Relaxed structures: Fm-3m LaSe(100) on Pnma YF3(010)

3 cells of LaSe(100) on 2 of YF3(010), with [011] along [001]; the film is strained by +0.9% and −1.3% in the plane and +0.3% along its normal. The learned potential PET-MAD placed the film on the substrate, for up to three pairs of terminations. DFT then relaxed up to 6 Å on each side of the interface, with the rest of the substrate held and the rest of the film rigid, and the same atoms of each slab alone.

The strained slab of Fm-3m LaSe(100) alone (12 La and 12 Se atoms), relaxed in r2SCAN+rVV10:
24
Lattice="4.3396 0 0 0 12.7395 0 0 0 22.4" pbc="T T F"
Se 3.225 1.717 6.515
Se 3.225 5.962 6.516
Se 3.224 10.209 6.513
La 1.055 3.839 6.813
La 1.054 8.086 6.811
La 1.054 12.332 6.811
La 3.224 1.71 9.669
Se 1.055 3.835 9.717
La 3.225 5.958 9.67
Se 1.055 8.082 9.717
La 3.225 10.204 9.667
Se 1.055 12.328 9.717
Se 3.226 1.71 12.689
La 1.057 3.832 12.732
Se 3.226 5.956 12.689
La 1.057 8.079 12.732
Se 3.226 10.203 12.689
La 1.057 12.325 12.732
La 3.225 1.714 15.592
La 3.225 5.96 15.592
La 3.225 10.207 15.592
Se 1.056 3.837 15.887
Se 1.056 8.084 15.887
Se 1.056 12.33 15.887
